Relaxed structures: F-43m HoAuSn(110) on P3221 SiO2(10-11)

2 cells of HoAuSn(110) on 2 of SiO2(10-11), with [1-10] along [1-210]; the film is strained by +3.8% and +3.0% in the plane and −2.9% along its normal. The learned potential PET-MAD placed the film on the substrate, for up to three pairs of terminations. DFT then relaxed up to 6 Å on each side of the interface, with the rest of the substrate held and the rest of the film rigid, and the same atoms of each slab alone.

The interface (20 Au, 20 Ho, 72 O, 36 Si and 20 Sn atoms), relaxed in r2SCAN+rVV10:
168
Lattice="4.874 0 0 0 13.6808 0 0 0 56" pbc="T T F"
O 3.217 0.142 7.438
O 0.78 6.982 7.438
O 3.18 5.485 7.585
O 0.743 12.325 7.585
Si 2.142 6.693 8.049
Si 4.579 13.533 8.049
O 1.702 3.316 8.17
O 4.139 10.157 8.17
Si 2.88 4.304 8.628
Si 0.443 11.144 8.628
O 0.51 1.047 8.783
O 2.947 7.887 8.783
Si 0.67 2.579 9.176
O 4.133 3.442 9.192
Si 3.107 9.419 9.176
O 1.696 10.282 9.192
O 1.983 5.482 9.627
O 4.42 12.323 9.627
O 1.455 2.608 10.625
O 3.892 9.449 10.625
O 3.413 0.697 10.996
Si 1.172 5.924 11.017
O 0.976 7.538 10.996
Si 3.609 12.764 11.017
O 4.59 5.261 11.218
O 2.153 12.101 11.218
Si 2.519 1.904 11.635
Si 0.082 8.745 11.635
O 3.544 3.045 12.214
O 2.13 5.372 12.193
O 1.107 9.886 12.214
O 4.567 12.213 12.193
Si 3.569 4.657 12.341
Si 1.132 11.497 12.341
O 1.675 1.264 12.851
O 4.112 8.105 12.851
O 4.112 5.041 13.809
O 1.675 11.881 13.809
Si 1.132 1.648 14.319
Si 3.569 8.488 14.319
O 1.107 3.26 14.446
O 3.544 10.1 14.446
O 4.529 1.033 14.514
O 2.092 7.874 14.514
Si 0.173 4.455 14.991
Si 2.61 11.295 14.991
O 2.092 1.036 15.467
O 1.107 5.65 15.536
O 4.529 7.876 15.467
O 3.544 12.49 15.536
Si 3.569 0.421 15.662
Si 1.132 7.262 15.662
O 4.112 3.869 16.172
O 1.675 10.709 16.172
O 4.112 0.805 17.131
O 1.675 7.645 17.131
Si 3.569 4.253 17.64
Si 1.132 11.093 17.64
O 2.092 3.638 17.835
O 3.544 5.864 17.767
O 4.529 10.478 17.835
O 1.107 12.705 17.767
Si 0.173 0.219 18.312
Si 2.61 7.059 18.312
O 4.529 3.641 18.789
O 2.092 10.481 18.789
O 1.107 1.414 18.857
O 3.544 8.255 18.857
Si 1.132 3.026 18.984
Si 3.569 9.866 18.984
O 1.675 6.474 19.494
O 4.112 13.314 19.494
O 1.675 3.41 20.452
O 4.112 10.25 20.452
Si 3.644 0.065 20.985
O 3.601 1.677 21.029
Si 1.28 6.986 20.986
O 1.316 8.609 21.081
Si 2.876 3.038 21.449
O 4.635 6.65 21.351
O 2.212 13.124 21.355
O 3.928 4.244 21.456
Si 0.233 9.7 21.607
O 2.212 6.249 22.086
O 4.655 13.247 22.125
Si 3.715 5.655 22.199
O 1.091 10.927 22.189
Si 1.172 12.52 22.436
O 4.157 9.052 22.775
O 2.293 3.006 22.939
O 4.039 5.437 23.759
O 3.593 11.294 23.945
O 1.545 12.791 23.997
Si 3.474 9.691 24.081
O 0.521 1.983 24.36
Si 1.76 3.001 24.428
O 1.984 9.18 24.449
Si 2.892 12.456 24.846
O 3.76 0.119 24.908
O 0.731 6.999 25.047
O 1.275 4.422 25.054
Si 0.062 5.535 25.1
O 3.017 2.56 25.414
O 4.375 9.328 25.413
Si 4.378 1.484 25.527
Si 0.979 8.516 25.602
O 4.015 5.242 26.416
O 2.759 11.877 26.363
Ho 3.178 3.484 27.496
Ho 3.414 10.118 27.519
Au 0.436 1.468 27.74
Au 1.16 8.349 27.943
Sn 3.52 6.842 28.095
Sn 2.912 13.633 28.052
Sn 0.79 3.094 29.992
Au 3.323 4.831 30.076
Sn 0.813 10 30.097
Au 3.157 11.671 30.051
Ho 0.657 13.294 30.127
Ho 0.924 6.421 30.173
Au 0.795 1.434 32.376
Ho 3.233 3.082 32.376
Sn 3.232 6.579 32.375
Au 0.795 8.275 32.376
Ho 3.233 9.922 32.376
Sn 3.232 13.419 32.375
Sn 0.795 3.159 34.655
Au 3.232 4.854 34.656
Ho 0.796 6.502 34.656
Sn 0.795 9.999 34.655
Au 3.232 11.695 34.656
Ho 0.796 13.342 34.656
Au 0.795 1.434 36.936
Ho 3.233 3.082 36.936
Sn 3.232 6.579 36.935
Au 0.795 8.275 36.936
Ho 3.233 9.922 36.936
Sn 3.232 13.419 36.935
Sn 0.795 3.159 39.215
Au 3.232 4.854 39.216
Ho 0.796 6.502 39.216
Sn 0.795 9.999 39.215
Au 3.232 11.695 39.216
Ho 0.796 13.342 39.216
Au 0.795 1.434 41.496
Ho 3.233 3.082 41.496
Sn 3.232 6.579 41.495
Au 0.795 8.275 41.496
Ho 3.233 9.922 41.496
Sn 3.232 13.419 41.495
Sn 0.795 3.159 43.775
Au 3.232 4.854 43.776
Ho 0.796 6.502 43.776
Sn 0.795 9.999 43.775
Au 3.232 11.695 43.776
Ho 0.796 13.342 43.776
Au 0.796 1.46 46.066
Ho 3.234 3.091 46.102
Sn 3.228 6.604 46.098
Au 0.796 8.3 46.066
Ho 3.234 9.931 46.102
Sn 3.228 13.444 46.098
Au 3.232 4.769 48.344
Ho 0.792 6.506 48.32
Au 3.232 11.61 48.344
Ho 0.792 13.346 48.32
Sn 0.791 3.186 48.494
Sn 0.791 10.026 48.494

The strained slab of F-43m HoAuSn(110) alone (20 Au, 20 Ho and 20 Sn atoms), relaxed in r2SCAN+rVV10:
60
Lattice="4.874 0 0 0 13.6808 0 0 0 34.56" pbc="T T F"
Sn 3.24 6.609 6.898
Sn 3.24 13.451 6.899
Ho 3.24 3.103 7.094
Ho 3.239 9.942 7.095
Au 0.804 1.429 7.181
Au 0.802 8.268 7.181
Sn 0.803 3.227 9.297
Au 3.24 4.879 9.315
Ho 0.802 6.518 9.306
Sn 0.803 10.067 9.296
Au 3.239 11.72 9.315
Ho 0.802 13.359 9.306
Au 0.803 1.476 11.586
Ho 3.24 3.123 11.586
Sn 3.239 6.62 11.585
Au 0.803 8.316 11.586
Ho 3.24 9.963 11.586
Sn 3.239 13.461 11.585
Sn 0.802 3.2 13.865
Au 3.24 4.896 13.866
Ho 0.803 6.543 13.866
Sn 0.802 10.041 13.865
Au 3.24 11.736 13.866
Ho 0.803 13.384 13.866
Au 0.803 1.476 16.146
Ho 3.24 3.123 16.146
Sn 3.239 6.62 16.145
Au 0.803 8.316 16.146
Ho 3.24 9.963 16.146
Sn 3.239 13.461 16.145
Sn 0.802 3.2 18.425
Au 3.24 4.896 18.427
Ho 0.803 6.543 18.426
Sn 0.802 10.041 18.425
Au 3.24 11.736 18.427
Ho 0.803 13.384 18.426
Au 0.803 1.476 20.706
Ho 3.24 3.123 20.706
Sn 3.239 6.62 20.705
Au 0.803 8.316 20.706
Ho 3.24 9.963 20.706
Sn 3.239 13.461 20.705
Sn 0.802 3.2 22.985
Au 3.24 4.896 22.986
Ho 0.803 6.543 22.986
Sn 0.802 10.041 22.985
Au 3.24 11.736 22.986
Ho 0.803 13.384 22.986
Au 0.803 1.501 25.276
Ho 3.241 3.132 25.312
Sn 3.235 6.645 25.309
Au 0.803 8.341 25.276
Ho 3.241 9.972 25.312
Sn 3.235 13.485 25.309
Ho 0.8 6.547 27.531
Ho 0.8 13.388 27.531
Au 3.239 4.81 27.555
Au 3.239 11.651 27.555
Sn 0.798 3.227 27.704
Sn 0.798 10.068 27.704

The interface (20 Au, 20 Ho, 72 O, 36 Si and 20 Sn atoms), relaxed in r2SCAN+rVV10:
168
Lattice="4.874 0 0 0 13.6808 0 0 0 56" pbc="T T F"
O 4.256 2.595 6.92
O 1.819 9.435 6.92
Si 3.633 3.105 8.213
Si 1.196 9.945 8.213
O 3.651 4.836 8.412
O 1.214 11.677 8.412
O 2.072 2.795 8.6
O 4.509 9.635 8.6
Si 3.029 5.871 9.375
Si 0.592 12.712 9.375
O 1.151 0.482 9.471
O 3.588 7.322 9.471
O 4.458 2.668 9.608
O 2.021 9.509 9.608
Si 1.095 2.146 9.662
Si 3.532 8.986 9.662
O 1.733 5.514 10.217
O 4.17 12.354 10.217
O 1.631 2.411 11.169
O 4.068 9.251 11.169
Si 1.123 5.906 11.691
Si 3.56 12.747 11.691
O 3.544 0.659 11.795
O 4.487 5.304 11.787
O 1.107 7.499 11.795
O 2.05 12.145 11.787
Si 2.595 1.862 12.321
Si 0.158 8.702 12.321
O 2.075 5.252 12.807
O 4.512 12.092 12.807
O 3.544 3.045 12.866
O 1.107 9.886 12.866
Si 3.569 4.657 12.992
Si 1.132 11.497 12.992
O 1.675 1.264 13.502
O 4.112 8.105 13.502
O 4.112 5.041 14.461
O 1.675 11.881 14.461
Si 1.132 1.648 14.971
Si 3.569 8.488 14.971
O 1.107 3.26 15.097
O 3.544 10.1 15.097
O 4.529 1.033 15.166
O 2.092 7.874 15.166
Si 0.173 4.455 15.642
Si 2.61 11.295 15.642
O 2.092 1.036 16.119
O 4.529 7.876 16.119
O 1.107 5.65 16.187
O 3.544 12.49 16.187
Si 3.569 0.421 16.314
Si 1.132 7.262 16.314
O 4.112 3.869 16.824
O 1.675 10.709 16.824
O 4.112 0.805 17.782
O 1.675 7.645 17.782
Si 3.569 4.253 18.292
Si 1.132 11.093 18.292
O 3.544 5.864 18.419
O 1.107 12.705 18.419
O 2.092 3.638 18.487
O 4.529 10.478 18.487
Si 0.173 0.219 18.964
Si 2.61 7.059 18.964
O 4.529 3.641 19.441
O 2.092 10.481 19.441
O 1.107 1.414 19.509
O 3.544 8.255 19.509
Si 1.132 3.026 19.636
Si 3.569 9.866 19.636
O 1.675 6.474 20.146
O 4.112 13.314 20.146
O 1.675 3.41 21.104
O 4.112 10.25 21.104
Si 3.687 0.146 21.628
O 3.775 1.768 21.622
Si 1.246 6.924 21.657
O 1.205 8.542 21.693
O 2.179 13.482 22.047
O 4.675 6.372 22.061
Si 0.411 9.863 22.132
Si 2.767 2.9 22.191
O 1.448 11.076 22.219
O 3.644 4.119 22.742
O 4.613 13.112 22.73
O 2.252 6.383 22.776
Si 1.227 12.516 22.911
Si 3.657 5.692 23.12
O 1.949 2.248 23.427
O 4.572 9.758 23.571
O 1.404 12.303 24.494
O 1.142 4.416 24.722
O 3.96 5.875 24.703
O 2.406 9.037 24.72
Si 1.272 2.829 24.757
O 4.751 2.037 24.909
Si 3.821 9.777 24.96
O 1.276 6.894 25.508
O 3.178 0.005 25.573
Si 0.39 5.536 25.689
O 3.438 11.153 25.761
Si 3.637 1.478 25.925
Si 1.5 8.408 25.923
Si 2.229 12.362 25.906
O 2.333 2.516 25.988
O 0.017 9.158 26.069
O 2.382 8.641 27.255
O 4.136 1.681 27.434
Ho 3.597 10.347 28.034
Ho 3.125 3.536 28.122
Au 0.539 5.3 28.12
Au 1.31 12.245 28.156
Sn 3.094 6.869 28.568
Sn 3.694 13.632 28.758
Sn 0.878 3.77 30.513
Sn 1.009 10.593 30.475
Au 3.451 2.062 30.631
Ho 0.826 7.235 30.6
Au 3.331 8.87 30.583
Ho 1.093 0.429 30.675
Sn 3.391 0.297 32.875
Ho 3.392 3.794 32.876
Au 0.955 5.442 32.876
Sn 3.391 7.137 32.875
Ho 3.392 10.635 32.876
Au 0.955 12.282 32.876
Ho 0.955 0.374 35.156
Au 3.392 2.022 35.156
Sn 0.954 3.717 35.155
Ho 0.955 7.214 35.156
Au 3.392 8.862 35.156
Sn 0.954 10.557 35.155
Sn 3.391 0.297 37.435
Ho 3.392 3.794 37.436
Au 0.955 5.442 37.436
Sn 3.391 7.137 37.435
Ho 3.392 10.635 37.436
Au 0.955 12.282 37.436
Ho 0.955 0.374 39.716
Au 3.392 2.022 39.716
Sn 0.954 3.717 39.715
Ho 0.955 7.214 39.716
Au 3.392 8.862 39.716
Sn 0.954 10.557 39.715
Sn 3.391 0.297 41.995
Ho 3.392 3.794 41.996
Au 0.955 5.442 41.996
Sn 3.391 7.137 41.995
Ho 3.392 10.635 41.996
Au 0.955 12.282 41.996
Ho 0.955 0.374 44.276
Au 3.392 2.022 44.276
Sn 0.954 3.717 44.275
Ho 0.955 7.214 44.276
Au 3.392 8.862 44.276
Sn 0.954 10.557 44.275
Sn 3.387 0.272 46.598
Ho 3.393 3.785 46.602
Au 0.955 5.416 46.565
Sn 3.387 7.113 46.598
Ho 3.393 10.626 46.602
Au 0.955 12.257 46.565
Ho 0.952 0.37 48.82
Au 3.391 2.107 48.844
Ho 0.952 7.21 48.82
Au 3.391 8.947 48.844
Sn 0.95 3.69 48.994
Sn 0.95 10.53 48.994
